Relaxed point defects in MgAl2SiN4 (Pmn21)

Each is one defect in a periodic cell, named by the atoms that it adds and removes. Nearby atoms may have rearranged, and its site needn't be the most stable one. Unless it was free, the lattice is the bulk crystal's, which may come from another functional.

N in place of one Al atom (Al15Mg8N33Si8, charge +2), loosely relaxed in r2SCAN:
64
Lattice="6.3249 5.3306 -4.9824 6.3249 -5.3306 -4.9824 -6.3249 5.3306 -4.9824" pbc="T T T"
N 6.318 4.193 -13.177
Al 7.9 3.541 -12.448
Al 4.735 3.566 -12.448
Si 3.138 6.301 -12.433
N 9.439 1.072 -10.698
N 3.151 6.423 -10.691
N 4.937 3.548 -10.574
N 7.74 3.554 -10.563
N 1.353 8.847 -10.572
N 2.975 1.336 -10.538
N 1.54 3.251 -10.45
N 6.306 0.747 -10.388
Al 7.89 1.777 -9.958
Si 6.343 4.414 -9.975
Mg 3.279 4.548 -9.988
Al 4.866 1.831 -9.914
Si -0.054 4.303 -9.859
Al 1.574 7.097 -9.943
N 2.091 2.143 -9.84
N 1.958 1.949 -8.495
N 6.351 -1.094 -8.176
N -0.019 4.213 -8.153
N 6.314 4.29 -8.225
N -1.813 1.824 -8.076
N 4.629 1.779 -8.075
N 8.061 1.791 -8.077
N 1.748 7.1 -8.072
N -1.814 7.096 -8.047
N 3.159 -0.771 -7.939
N 9.467 -0.765 -7.855
N 3.175 4.575 -7.903
Mg -0.037 0.856 -7.782
Al 4.744 -1.801 -7.499
Al 7.94 -1.817 -7.536
Mg 6.367 0.832 -7.478
Si 3.277 0.893 -7.525
Al 4.758 3.574 -7.452
Al 7.86 3.557 -7.457
Al 1.604 3.667 -7.461
Mg -0.018 6.204 -7.517
Si 3.159 6.296 -7.453
Al -1.623 3.554 -7.404
N 3.109 1.075 -5.806
N 4.945 -1.82 -5.6
N 4.89 3.449 -5.582
N 1.392 3.531 -5.613
N -0.009 0.771 -5.531
N -1.438 3.584 -5.538
N 6.362 0.649 -5.367
N 6.141 -4.674 -5.343
Al 4.71 -3.609 -4.982
Mg 3.154 -0.881 -5.01
Al 1.521 1.749 -5.03
Al 4.726 1.718 -4.986
Al -1.567 1.776 -4.994
Si 6.267 4.344 -4.966
Si -0.009 4.372 -4.955
Mg -3.256 4.473 -5.05
Mg 3.178 4.463 -5.028
N -1.758 1.768 -3.107
N 1.693 1.766 -3.139
N 3.132 -0.707 -2.778
Si 3.073 1.007 -2.515
Mg -0.029 0.857 -2.393

N in place of one Al atom (Al15Mg8N33Si8, charge -2), loosely relaxed in r2SCAN:
64
Lattice="6.3249 5.3306 -4.9824 6.3249 -5.3306 -4.9824 -6.3249 5.3306 -4.9824" pbc="T T T"
N 6.339 4.193 -13.186
Al 4.742 3.574 -12.441
Al 7.93 3.551 -12.442
Si 3.171 6.294 -12.442
N 9.404 1.125 -10.719
N 3.172 6.43 -10.701
N 3.249 1.212 -10.614
N 4.952 3.58 -10.559
N 7.729 3.566 -10.555
N 1.432 3.817 -10.641
N 1.357 8.861 -10.587
N 6.349 0.766 -10.415
Al 7.87 1.789 -9.957
Si 0.029 4.375 -9.962
Si 6.336 4.435 -9.961
Mg 3.17 4.455 -10.014
Al 1.559 7.096 -9.975
Al 4.833 1.808 -9.927
N 2.004 1.041 -9.647
N 6.349 -1.086 -8.245
N 1.948 1.734 -8.24
N -0.006 4.232 -8.201
N 6.334 4.294 -8.21
N -1.789 1.839 -8.08
N 4.656 1.75 -8.053
N 8.075 1.79 -8.073
N 1.772 7.113 -8.101
N -1.782 7.113 -8.019
N 9.521 -0.737 -7.94
N 3.199 4.575 -7.888
N 3.214 -0.812 -7.821
Mg 0.056 0.89 -7.846
Al 1.623 3.528 -7.602
Mg 0.007 6.189 -7.555
Al 4.779 -1.795 -7.474
Al 4.766 3.548 -7.454
Al 7.901 3.575 -7.462
Si 3.174 6.294 -7.469
Al 7.933 -1.749 -7.428
Mg 6.371 0.813 -7.436
Si 3.249 0.901 -7.449
Al -1.606 3.592 -7.446
Si -3.205 6.339 -7.38
N 3.138 1.059 -5.704
N 1.4 3.529 -5.671
N 4.926 -1.779 -5.588
N 4.872 3.42 -5.587
N -1.44 3.59 -5.572
N 0.009 0.79 -5.488
N 5.896 -4.76 -5.42
N 6.269 0.791 -5.327
Mg 3.194 4.496 -5.092
Al 4.678 -3.548 -4.99
Mg 3.168 -0.868 -5.019
Al -1.561 1.79 -5.008
Al 1.556 1.777 -4.987
Si 6.241 4.332 -4.981
Si 0.006 4.38 -5.004
Mg -3.276 4.572 -4.951
Al 4.704 1.732 -4.929
N -1.739 1.775 -3.116
N 1.737 1.801 -3.091
N 3.14 -0.715 -2.868
Mg 0.012 0.892 -2.365

N in place of one Al atom (Al15Mg8N33Si8, charge -4), relaxed in r2SCAN:
64
Lattice="6.3249 5.3306 -4.9824 6.3249 -5.3306 -4.9824 -6.3249 5.3306 -4.9824" pbc="T T T"
N 6.353 4.203 -13.22
Al 4.764 3.572 -12.431
Al 7.936 3.579 -12.447
Si 3.227 6.295 -12.445
N 3.339 1.026 -10.727
N 9.42 1.242 -10.71
N 1.486 3.864 -10.659
N 3.234 6.447 -10.694
N 7.714 3.572 -10.568
N 1.391 8.839 -10.579
N 4.949 3.572 -10.545
N 6.36 0.798 -10.365
Si 0.074 4.382 -9.963
Mg 3.193 4.461 -9.974
Al 1.616 7.067 -9.97
Al 4.746 1.77 -9.948
Al 7.871 1.81 -9.935
Si 6.335 4.437 -9.933
N 6.345 -1.055 -8.196
Mg 0.181 0.995 -8.238
N 0.034 4.262 -8.186
N 6.361 4.252 -8.187
N -1.753 1.831 -8.119
N 4.603 1.762 -8.061
N 8.102 1.779 -8.052
N 1.792 7.133 -8.1
N -1.707 7.119 -8.044
N 3.167 -0.752 -7.902
N 9.569 -0.727 -7.935
N 3.219 4.619 -7.841
N 1.814 1.839 -7.622
Al 4.76 -1.724 -7.461
Al 7.934 3.562 -7.462
Mg 0.031 6.202 -7.501
Al 7.966 -1.771 -7.445
Mg 6.355 0.849 -7.435
Si 3.192 0.955 -7.375
Al 4.774 3.549 -7.438
Al -1.552 3.569 -7.448
Al 1.629 3.595 -7.422
Si -3.133 6.309 -7.399
Si 3.202 6.341 -7.439
N 4.904 -1.645 -5.593
N 3.221 0.928 -5.622
N 4.849 3.239 -5.605
N -1.357 3.572 -5.568
N 5.549 5.517 -5.583
N 1.485 3.67 -5.526
N 6.549 -3.93 -5.319
N 0.013 0.78 -5.349
N 6.345 0.793 -5.331
Al 4.777 -3.465 -5.054
Al 1.619 1.787 -5.129
Mg 3.352 4.595 -5.078
Mg 3.144 -0.919 -4.957
Al -1.499 1.792 -4.968
Si 6.201 4.103 -4.99
Mg -3.21 4.558 -5.027
Al 4.735 1.607 -4.898
Si 0.047 4.421 -4.944
N 1.829 1.807 -3.156
N -1.723 1.832 -3.078
N 3.174 -0.779 -2.885
Mg 0.101 0.93 -2.346

N in place of one Al atom (Al15Mg8N33Si8, charge +3, atomic moments summing to 0.7 μB), loosely relaxed in r2SCAN:
64
Lattice="6.3249 5.3306 -4.9824 6.3249 -5.3306 -4.9824 -6.3249 5.3306 -4.9824" pbc="T T T"
N 6.334 4.252 -13.177
Al 4.739 3.572 -12.451
Al 7.917 3.545 -12.444
Si 3.144 6.296 -12.431
N 9.45 1.061 -10.699
N 3.157 6.423 -10.692
N 4.942 3.545 -10.581
N 7.745 3.554 -10.564
N 1.375 8.853 -10.565
N 2.965 1.322 -10.541
N 1.529 3.239 -10.458
N 6.311 0.747 -10.381
Al 7.891 1.775 -9.958
Si 6.346 4.394 -9.963
Mg 3.283 4.545 -9.996
Al 4.871 1.829 -9.916
Si -0.055 4.325 -9.857
Al 1.582 7.087 -9.941
Si -0.037 9.599 -9.929
N 2.083 2.135 -9.847
N 1.915 1.919 -8.502
N 6.355 -1.098 -8.173
N -0.016 4.225 -8.157
N 6.316 4.261 -8.219
N -1.783 1.813 -8.07
N 4.616 1.783 -8.082
N 8.08 1.794 -8.079
N -1.801 7.108 -8.053
N 1.741 7.105 -8.07
N 3.165 -0.77 -7.933
N 9.476 -0.765 -7.855
N 3.171 4.574 -7.91
Mg -0.05 0.864 -7.58
Al 4.747 -1.794 -7.496
Al 7.944 -1.811 -7.532
Mg 6.37 0.836 -7.494
Si 3.275 0.892 -7.525
Al 4.746 3.571 -7.465
Al 7.876 3.554 -7.459
Al 1.6 3.668 -7.465
Mg -0.015 6.204 -7.506
Si 3.152 6.295 -7.46
Al -1.614 3.564 -7.404
N 3.112 1.087 -5.807
N 4.949 -1.813 -5.594
N 1.388 3.529 -5.618
N 4.888 3.476 -5.584
N 6.02 -4.75 -5.487
N -0.008 0.77 -5.463
N -1.431 3.579 -5.541
N 6.359 0.663 -5.378
Al 4.657 -3.556 -4.959
Mg 3.15 -0.864 -5.01
Al 4.727 1.718 -4.989
Al -1.58 1.786 -4.982
Al 1.536 1.762 -5.019
Si -0.007 4.371 -4.951
Mg -3.224 4.469 -5.04
Mg 3.154 4.457 -5.019
N -1.77 1.777 -3.104
N 1.712 1.775 -3.136
N 3.141 -0.705 -2.779
Mg -0.027 0.86 -2.549
Si 3.089 1.009 -2.516

N in place of one Al atom (Al15Mg8N33Si8, charge +1, atomic moments summing to 0.7 μB), loosely relaxed in r2SCAN:
64
Lattice="6.3249 5.3306 -4.9824 6.3249 -5.3306 -4.9824 -6.3249 5.3306 -4.9824" pbc="T T T"
N 6.322 4.196 -13.182
Al 7.907 3.548 -12.451
Al 4.738 3.569 -12.448
Si 3.146 6.297 -12.435
N 9.43 1.076 -10.697
N 3.157 6.416 -10.692
N 3.02 1.31 -10.555
N 4.942 3.563 -10.574
N 7.741 3.559 -10.564
N 1.357 8.848 -10.573
N 6.298 0.753 -10.387
N 1.552 3.336 -10.446
Al 7.879 1.779 -9.96
Si 6.342 4.42 -9.975
Mg 3.252 4.521 -9.982
Al 4.825 1.833 -9.928
N 2.01 2.078 -9.853
Si -0.014 4.277 -9.88
Al 1.576 7.091 -9.95
N 1.906 1.905 -8.419
N 6.354 -1.093 -8.176
N -0.01 4.207 -8.161
N 6.321 4.29 -8.221
N -1.804 1.819 -8.078
N 4.629 1.782 -8.078
N 8.065 1.789 -8.077
N 1.751 7.103 -8.076
N -1.809 7.094 -8.043
N 3.161 -0.76 -7.934
N 9.471 -0.764 -7.868
N 3.184 4.578 -7.889
Mg 0.012 0.881 -7.827
Al 4.739 -1.787 -7.492
Al 7.938 -1.813 -7.488
Mg 6.357 0.837 -7.485
Si 3.244 0.928 -7.535
Al 1.617 3.627 -7.477
Al 4.76 3.569 -7.455
Al 7.872 3.559 -7.459
Mg -0.012 6.191 -7.522
Si 3.161 6.295 -7.452
Al -1.615 3.556 -7.416
N 3.11 1.077 -5.798
N 4.935 -1.815 -5.594
N 4.89 3.435 -5.582
N 1.392 3.534 -5.615
N -0.001 0.778 -5.516
N -1.437 3.585 -5.543
N 6.112 -4.689 -5.359
N 6.365 0.645 -5.372
Mg -3.255 4.5 -5.051
Al 4.701 -3.601 -4.986
Mg 3.159 -0.87 -5.009
Al 4.727 1.702 -4.981
Al -1.565 1.776 -4.997
Al 1.53 1.757 -5.014
Si 6.262 4.335 -4.97
Si -0.006 4.375 -4.955
Mg 3.178 4.461 -5.034
N -1.759 1.778 -3.106
N 1.702 1.773 -3.121
N 3.138 -0.712 -2.793
Si 3.077 1.006 -2.471
Mg -0.026 0.863 -2.399

N in place of one Al atom (Al15Mg8N33Si8, charge -1, atomic moments summing to 0.7 μB), loosely relaxed in r2SCAN:
64
Lattice="6.3249 5.3306 -4.9824 6.3249 -5.3306 -4.9824 -6.3249 5.3306 -4.9824" pbc="T T T"
N 6.339 4.21 -13.185
Al 4.738 3.585 -12.443
Al 7.928 3.55 -12.444
Si 3.166 6.294 -12.449
N 9.428 1.111 -10.716
N 3.163 6.438 -10.707
N 3.178 1.241 -10.555
N 4.948 3.585 -10.563
N 7.733 3.566 -10.559
N 1.427 3.781 -10.624
N 1.354 8.858 -10.582
N 6.329 0.768 -10.416
Al 7.88 1.784 -9.965
Si 0.021 4.372 -9.968
Si 6.339 4.429 -9.962
Mg 3.166 4.472 -10.027
Al 1.551 7.091 -9.969
Al 4.84 1.835 -9.911
N 2.07 1.008 -9.621
N 6.349 -1.087 -8.25
N 1.959 1.703 -8.296
N -0.007 4.224 -8.208
N 6.331 4.291 -8.213
N -1.783 1.827 -8.086
N 8.075 1.791 -8.081
N 1.768 7.112 -8.094
N 4.658 1.764 -8.04
N -1.803 7.11 -7.989
N 3.213 -0.8 -7.855
N 9.511 -0.74 -7.934
N 3.199 4.572 -7.901
Mg 0.036 0.884 -7.753
Al 1.627 3.545 -7.623
Mg 0.003 6.183 -7.556
Al 4.778 -1.798 -7.48
Al -1.6 3.578 -7.457
Al 7.89 3.566 -7.461
Si 3.172 6.29 -7.47
Al 7.924 -1.744 -7.423
Mg 6.376 0.814 -7.44
Si 3.281 0.893 -7.432
Al 4.766 3.564 -7.444
Si -3.233 6.327 -7.394
N 3.133 1.072 -5.711
N 1.392 3.524 -5.691
N 4.914 -1.772 -5.595
N 4.872 3.463 -5.57
N -1.437 3.581 -5.584
N 0.009 0.788 -5.487
N 6.023 -4.699 -5.427
N 6.259 0.792 -5.323
Mg 3.164 4.487 -5.078
Al 4.709 -3.552 -4.996
Mg 3.164 -0.868 -5.005
Al -1.568 1.783 -5.01
Al 1.547 1.784 -4.986
Si 0.001 4.378 -5.01
Si 6.257 4.358 -4.978
Mg -3.245 4.475 -4.988
Al 4.705 1.755 -4.92
N -1.747 1.776 -3.123
N 1.73 1.804 -3.091
N 3.137 -0.717 -2.842
Mg -0.002 0.89 -2.413

N in place of one Al atom (Al15Mg8N33Si8, charge -3, atomic moments summing to 0.7 μB), loosely relaxed in r2SCAN:
64
Lattice="6.3249 5.3306 -4.9824 6.3249 -5.3306 -4.9824 -6.3249 5.3306 -4.9824" pbc="T T T"
N 6.325 4.195 -13.2
Al 4.727 3.569 -12.458
Al 7.907 3.552 -12.438
Si 3.155 6.295 -12.433
N 3.358 1.145 -10.728
N 9.439 1.135 -10.708
N 3.168 6.443 -10.688
N 4.932 3.603 -10.583
N 7.705 3.556 -10.55
N 1.43 3.747 -10.646
N 1.344 8.824 -10.606
N 6.345 0.795 -10.399
Al 7.884 1.785 -9.952
Al 4.855 1.853 -9.955
Si 0.043 4.367 -9.964
Mg 3.144 4.448 -10.008
Si 6.317 4.437 -9.952
Al 1.546 7.077 -9.969
N 2.533 0.866 -9.618
N 6.293 -1.048 -8.194
N -0.019 4.284 -8.197
N 6.311 4.28 -8.204
N -1.807 1.828 -8.088
N 4.604 1.824 -8.11
N 8.056 1.775 -8.07
N -1.777 7.12 -8.057
N 1.755 7.108 -8.088
N 9.512 -0.73 -7.916
N 3.163 4.593 -7.882
N 3.163 -0.859 -7.844
Mg -0.004 0.873 -7.777
Si 3.095 0.958 -7.714
Al 7.91 -1.777 -7.464
N 1.651 1.836 -7.455
Al -1.596 3.585 -7.471
Al 7.882 3.562 -7.482
Mg -0.019 6.213 -7.54
Si 3.168 6.303 -7.461
Al 4.738 -1.775 -7.444
Mg 6.293 0.859 -7.443
Al 1.559 3.616 -7.435
Al 4.726 3.562 -7.45
N 3.265 0.978 -5.745
N 4.938 -1.793 -5.572
N 4.877 3.462 -5.585
N -1.396 3.567 -5.588
N 1.421 3.69 -5.533
N 6.04 -4.706 -5.429
N -0.041 0.763 -5.449
N 6.302 0.781 -5.35
Al 1.61 1.777 -5.382
Mg 3.172 -0.868 -5.06
Al 4.734 -3.557 -4.997
Al 4.714 1.723 -4.974
Al -1.543 1.773 -4.988
Mg -3.229 4.34 -4.99
Si 6.266 4.353 -4.995
Mg 3.204 4.514 -5.032
Si -0.002 4.422 -4.943
N 1.748 1.8 -3.178
N -1.752 1.789 -3.104
N 3.131 -0.76 -2.897
Si 3.109 0.981 -2.519
Mg 0.04 0.907 -2.441

N in place of one Si atom (Al16Mg8N33Si7, charge +3), loosely relaxed in r2SCAN:
64
Lattice="6.3249 5.3306 -4.9824 6.3249 -5.3306 -4.9824 -6.3249 5.3306 -4.9824" pbc="T T T"
N 6.326 4.243 -13.18
Al 4.738 3.576 -12.454
Al 7.916 3.573 -12.437
N 3.023 1.429 -10.793
N 2.172 2.884 -10.768
N 9.502 1.163 -10.672
N 3.137 6.375 -10.676
N 4.983 3.568 -10.591
N 7.75 3.573 -10.553
N 1.359 8.815 -10.545
N 6.289 0.774 -10.357
Al 4.766 1.854 -9.95
Mg 3.258 4.442 -9.995
Al 7.884 1.8 -9.937
Si 6.339 4.398 -9.935
Al 1.608 7.066 -9.887
Si -0.042 9.656 -9.93
Al 1.392 1.61 -9.794
N -0.103 4.329 -8.433
N 6.402 -1.108 -8.174
N 6.316 4.254 -8.192
N 4.529 1.79 -8.088
N -1.761 7.111 -8.094
N -1.781 1.807 -8.045
N 1.68 1.763 -7.999
N 8.055 1.775 -8.049
N 1.746 7.116 -8.042
N 3.178 -0.747 -7.911
N 9.511 -0.74 -7.949
N 3.16 4.608 -7.891
Al 8.034 -1.866 -7.565
Mg 6.302 0.83 -7.556
Al 4.779 -1.708 -7.513
Si 9.458 0.94 -7.452
Si 3.148 0.951 -7.456
Al 1.622 3.585 -7.531
Al 4.732 3.568 -7.478
Mg -0.009 6.268 -7.458
Mg -0.079 0.812 -7.436
Al -1.658 3.545 -7.432
Al 7.865 3.538 -7.443
Si 3.169 6.326 -7.432
N 3.141 1.054 -5.727
N 1.365 3.594 -5.678
N 4.9 3.507 -5.599
N -1.414 3.58 -5.574
N 5.134 -1.617 -5.453
N 6.247 -4.621 -5.405
N -0.046 0.771 -5.386
N 6.224 0.49 -5.311
Al 1.522 1.785 -5.094
Mg 3.149 4.506 -5.076
Mg 3.084 -0.819 -4.954
Al -1.593 1.779 -4.953
Al 4.633 1.802 -4.966
Mg -3.205 4.445 -5.047
Si 0.003 4.394 -4.955
Al 4.752 -3.583 -4.906
N 5.906 -0.729 -4.768
N 1.743 1.743 -3.26
N -1.757 1.843 -3.049
N 3.141 -0.736 -2.815
Mg 0.005 0.875 -2.572
Si 3.115 1 -2.582

N in place of one Si atom (Al16Mg8N33Si7, charge -1), loosely relaxed in r2SCAN:
64
Lattice="6.3249 5.3306 -4.9824 6.3249 -5.3306 -4.9824 -6.3249 5.3306 -4.9824" pbc="T T T"
N 6.323 4.23 -13.172
Al 4.725 3.557 -12.426
Al 7.921 3.558 -12.425
Si 3.122 6.275 -12.415
N 3.169 1.094 -10.694
N 9.477 1.095 -10.693
N 3.157 6.443 -10.68
N 1.464 9.007 -10.576
N 6.323 0.757 -10.47
N 1.252 3.428 -10.496
N 4.903 3.575 -10.545
N 7.743 3.574 -10.544
Al 4.779 1.773 -9.984
Al 7.866 1.772 -9.983
Mg 3.055 4.484 -10.028
Al 1.59 7.221 -9.971
Al 1.565 1.684 -9.926
N -0.002 4.008 -9.926
Si 6.323 4.391 -9.936
Si -0.002 9.701 -9.944
N -0.003 4.017 -8.412
N 6.323 -1.042 -8.213
N 6.323 4.263 -8.194
N -1.786 1.719 -8.062
N 1.782 1.719 -8.063
N 4.579 1.785 -8.083
N 8.066 1.786 -8.083
N -1.809 7.152 -8.08
N 1.805 7.152 -8.079
Mg -0.002 6.123 -8.037
N 3.139 4.579 -7.919
N 3.215 -0.783 -7.821
N 9.432 -0.782 -7.822
Mg -0.002 0.848 -7.509
Al -1.599 3.513 -7.524
Al 1.594 3.513 -7.525
Al 4.723 3.577 -7.478
Al 7.922 3.578 -7.477
Si -3.166 6.293 -7.462
Si 3.162 6.293 -7.46
Al 4.803 -1.786 -7.42
Al 7.844 -1.785 -7.421
Si 3.198 0.945 -7.433
Mg 6.323 0.879 -7.32
N 3.165 1.112 -5.698
N -1.389 3.548 -5.628
N 1.385 3.548 -5.628
N 4.857 3.676 -5.595
N 5.069 -1.904 -5.513
N 6.324 -4.594 -5.367
N -0.002 0.767 -5.399
N 6.324 1.19 -5.325
Mg 3.266 -0.846 -5.046
Al -1.569 1.775 -4.979
Al 1.565 1.775 -4.979
Al 4.732 1.89 -4.989
Si -0.002 4.409 -4.999
Mg -3.108 4.495 -4.997
Mg 3.105 4.495 -4.997
Al 4.757 -3.647 -4.943
N -1.737 1.783 -3.086
N 1.732 1.782 -3.087
N 3.181 -0.752 -2.937
Mg -0.002 0.852 -2.493

N in place of one Si atom (Al16Mg8N33Si7, charge -3), loosely relaxed in r2SCAN:
64
Lattice="6.3249 5.3306 -4.9824 6.3249 -5.3306 -4.9824 -6.3249 5.3306 -4.9824" pbc="T T T"
N 6.323 4.245 -13.187
Al 4.729 3.554 -12.437
Al 7.916 3.554 -12.435
Si 3.16 6.294 -12.436
N 3.149 1.113 -10.681
N 9.495 1.115 -10.681
N 1.296 3.482 -10.724
N 3.156 6.403 -10.701
N 4.893 3.588 -10.553
N 7.753 3.588 -10.552
N 1.44 8.964 -10.595
N 6.323 0.867 -10.325
Mg 3 4.459 -10.057
Al 1.467 1.819 -9.965
Al 4.771 1.783 -9.96
Al 7.873 1.783 -9.959
Si 6.323 4.39 -9.953
Al 1.587 7.179 -10.008
N 0.002 3.468 -9.905
N 6.323 -1.047 -8.352
N 6.323 4.253 -8.21
N -1.761 1.798 -8.079
N 1.757 1.797 -8.079
N 4.553 1.8 -8.063
N 8.094 1.801 -8.062
Mg -0.002 6.09 -8.131
N -1.812 7.156 -8.107
N 1.808 7.157 -8.106
N 3.157 -0.755 -7.863
N 9.488 -0.754 -7.866
N 3.134 4.578 -7.916
Al 4.811 -1.774 -7.592
Al 7.836 -1.774 -7.594
Mg -0.002 0.889 -7.533
Si 3.161 0.963 -7.453
Al 4.715 3.58 -7.491
Al 7.93 3.581 -7.49
Mg 6.323 0.798 -7.394
Al -1.602 3.557 -7.365
Al 1.598 3.557 -7.365
Si -3.162 6.293 -7.448
Si 3.157 6.293 -7.448
N -0.002 4.351 -7.266
N 5.029 -1.85 -5.738
N 3.166 1.072 -5.718
N 4.882 3.634 -5.613
N -1.543 3.494 -5.462
N 1.539 3.493 -5.462
N 6.322 -4.629 -5.42
N -0.002 0.763 -5.418
N 6.324 1.065 -5.325
Si -0.002 4.415 -5.312
Mg 3.323 -0.872 -5.074
Al 4.851 -3.514 -4.983
Al -1.598 1.739 -4.957
Al 1.595 1.738 -4.957
Al 4.735 1.849 -5.025
Si 6.323 4.365 -4.985
Mg -3.18 4.529 -4.977
Mg 3.175 4.53 -4.979
N -1.745 1.724 -3.099
N 1.74 1.723 -3.1
N 3.187 -0.752 -2.933
Mg -0.002 0.853 -2.508

N in place of one Si atom (Al16Mg8N33Si7, charge -5), loosely relaxed in r2SCAN:
64
Lattice="6.3249 5.3306 -4.9824 6.3249 -5.3306 -4.9824 -6.3249 5.3306 -4.9824" pbc="T T T"
N 6.328 4.258 -13.169
Al 4.718 3.52 -12.522
Al 7.955 3.592 -12.5
Si 3.211 6.315 -12.457
N 9.444 1.032 -10.715
N 3.206 1.074 -10.66
N 3.198 6.437 -10.714
N 1.552 3.469 -10.641
N 7.688 3.538 -10.618
N 4.908 3.568 -10.613
N 1.438 8.972 -10.515
N 6.333 0.869 -10.285
Mg 3.087 4.483 -10.059
Al 1.602 1.847 -9.966
Al 7.914 1.784 -9.965
Si 6.301 4.37 -9.974
Al 1.567 7.149 -10.023
Si -0.012 9.733 -9.951
Al 4.742 1.81 -9.948
N 6.346 -1.093 -8.35
N 6.313 4.226 -8.228
N -1.722 1.794 -8.133
N 1.754 1.797 -8.057
N 4.522 1.819 -8.092
N 8.159 1.834 -8.117
N -1.754 7.027 -8.085
N 1.81 7.152 -8.114
N 3.157 -0.728 -7.988
N 9.518 -0.726 -7.903
N 3.19 4.579 -7.94
Al -1.526 3.695 -7.737
Mg 6.351 0.843 -7.644
Al 4.783 -1.726 -7.545
Mg 0.002 0.897 -7.527
Si 3.159 0.946 -7.462
Si 3.173 6.269 -7.471
Al 7.864 -1.753 -7.442
Al 7.863 3.543 -7.393
Al 1.656 3.572 -7.405
Al 4.74 3.553 -7.402
Si -3.188 6.27 -7.405
Mg 0.063 6.309 -7.448
N 0.09 4.405 -7.253
N 4.696 -1.895 -5.718
N 3.153 0.955 -5.729
N 6.417 1.172 -5.717
N -1.478 3.482 -5.561
N 4.905 3.78 -5.616
N 1.573 3.454 -5.494
N 6.379 -4.536 -5.371
N 0.017 0.752 -5.397
Si 0.029 4.345 -5.327
Mg -3.122 4.479 -5.101
Al 4.76 -3.584 -5.037
Al -1.564 1.781 -4.968
Mg 3.191 4.458 -4.973
Mg 3.047 -0.958 -4.927
Al 4.896 0.895 -4.884
Al 1.651 1.73 -4.945
N 4.987 -0.981 -4.54
N -1.733 1.752 -3.077
N 1.762 1.758 -3.084
N 3.012 -0.745 -2.779
Mg 0.023 0.853 -2.493

N in place of one Si atom (Al16Mg8N33Si7, charge -7), loosely relaxed in r2SCAN:
64
Lattice="6.3249 5.3306 -4.9824 6.3249 -5.3306 -4.9824 -6.3249 5.3306 -4.9824" pbc="T T T"
N 6.35 4.161 -13.17
Al 4.744 3.498 -12.47
Al 7.975 3.55 -12.388
Si 3.184 6.228 -12.404
N 3.223 1.032 -10.729
N 3.221 6.388 -10.668
N 9.43 0.816 -10.604
N 1.614 3.415 -10.638
N 4.954 3.584 -10.602
N 1.535 8.982 -10.614
N 7.749 3.55 -10.511
N 6.322 0.786 -10.367
N 0.24 6.568 -10.095
Al 7.914 1.709 -9.957
Al 4.78 1.79 -10.007
Mg 3.098 4.447 -9.96
Al 1.634 1.797 -9.917
Si 6.344 4.387 -9.943
Al 1.779 7.255 -9.868
Si 0.056 9.612 -9.944
N 6.387 -1.126 -8.23
N 4.541 1.937 -8.217
N 6.362 4.289 -8.193
N 1.836 1.745 -8.057
Mg 0.076 6.113 -8.095
N -1.799 7.095 -8.127
N 3.043 -0.772 -8.001
N -1.725 1.672 -7.993
N 8.113 1.752 -8.046
N 1.902 7.152 -7.962
N 9.52 -0.794 -7.912
N 0.017 4.195 -7.924
N 3.174 4.558 -7.87
Mg 0.098 0.836 -7.554
Al -1.534 3.525 -7.506
Al 1.568 3.51 -7.454
Al 4.749 3.578 -7.497
Al 7.96 3.556 -7.501
Al 7.917 -1.823 -7.411
Si 3.236 6.255 -7.365
Si 3.357 0.896 -7.311
Al 4.775 -1.496 -7.199
Mg 6.379 0.778 -7.173
N 4.7 0.18 -6.418
N 4.563 -2.228 -5.599
N 2.92 1.341 -5.617
N 4.965 3.545 -5.634
N -1.443 3.513 -5.544
N 1.355 3.552 -5.543
N -0.032 0.746 -5.422
N 6.361 -4.66 -5.293
Al 4.792 1.582 -5.158
Mg 3.368 -0.77 -5.092
Mg 3.157 4.236 -5.018
Si -0.022 4.406 -4.985
Mg -3.102 4.521 -4.994
Al 4.704 -3.761 -4.89
Al -1.557 1.759 -4.918
Al 1.42 1.829 -4.895
N -1.706 1.684 -3.086
N 1.713 1.712 -3.055
N 3.187 -0.786 -2.947
Si 3.172 0.921 -2.498
Mg -0.013 0.899 -2.374

N in place of one Si atom (Al16Mg8N33Si7, charge +2, atomic moments summing to 0.7 μB), loosely relaxed in r2SCAN:
64
Lattice="6.3249 5.3306 -4.9824 6.3249 -5.3306 -4.9824 -6.3249 5.3306 -4.9824" pbc="T T T"
N 6.325 4.242 -13.176
Al 4.733 3.575 -12.453
Al 7.919 3.566 -12.437
N 3.021 1.427 -10.789
N 2.175 2.885 -10.767
N 9.503 1.162 -10.678
N 3.137 6.378 -10.679
N 4.983 3.571 -10.587
N 7.753 3.579 -10.55
N 1.355 8.811 -10.544
N 6.289 0.777 -10.368
Al 4.767 1.851 -9.951
Mg 3.253 4.445 -9.991
Al 7.884 1.8 -9.943
Si 6.343 4.401 -9.934
Al 1.567 7.031 -9.908
Al 1.387 1.616 -9.793
N -0.081 4.315 -8.391
N 6.396 -1.102 -8.175
N 6.311 4.253 -8.19
N 4.533 1.786 -8.089
N 8.054 1.779 -8.056
N -1.777 7.122 -8.084
N 1.743 7.112 -8.05
N -1.782 1.814 -8.048
N 1.685 1.755 -7.999
N 3.18 -0.751 -7.905
N 9.507 -0.735 -7.949
N 3.157 4.603 -7.888
Al 8.026 -1.86 -7.562
Al 1.583 3.594 -7.55
Al 4.791 -1.715 -7.46
Mg 6.308 0.828 -7.512
Si 9.461 0.949 -7.456
Al -1.637 3.571 -7.453
Al 4.725 3.563 -7.47
Mg -0.023 6.244 -7.488
Mg -0.082 0.818 -7.443
Si 3.15 0.949 -7.448
Al 7.868 3.541 -7.443
Si 3.167 6.325 -7.438
N 3.138 1.061 -5.72
N 1.363 3.594 -5.677
N 4.897 3.501 -5.593
N -1.415 3.585 -5.58
N 5.08 -1.635 -5.463
N 6.244 -4.623 -5.402
N -0.047 0.774 -5.389
N 6.226 0.568 -5.309
Al 1.526 1.788 -5.092
Mg 3.151 4.503 -5.083
Mg 3.13 -0.832 -4.967
Al -1.599 1.788 -4.958
Al 4.67 1.766 -4.966
Mg -3.207 4.424 -5.035
Si 0.002 4.397 -4.955
Al 4.756 -3.538 -4.922
Si 6.279 4.323 -4.947
N 6.012 -0.769 -4.803
N 1.731 1.746 -3.253
N -1.759 1.841 -3.058
N 3.131 -0.731 -2.81
Mg -0.005 0.874 -2.567
Si 3.108 1.002 -2.579
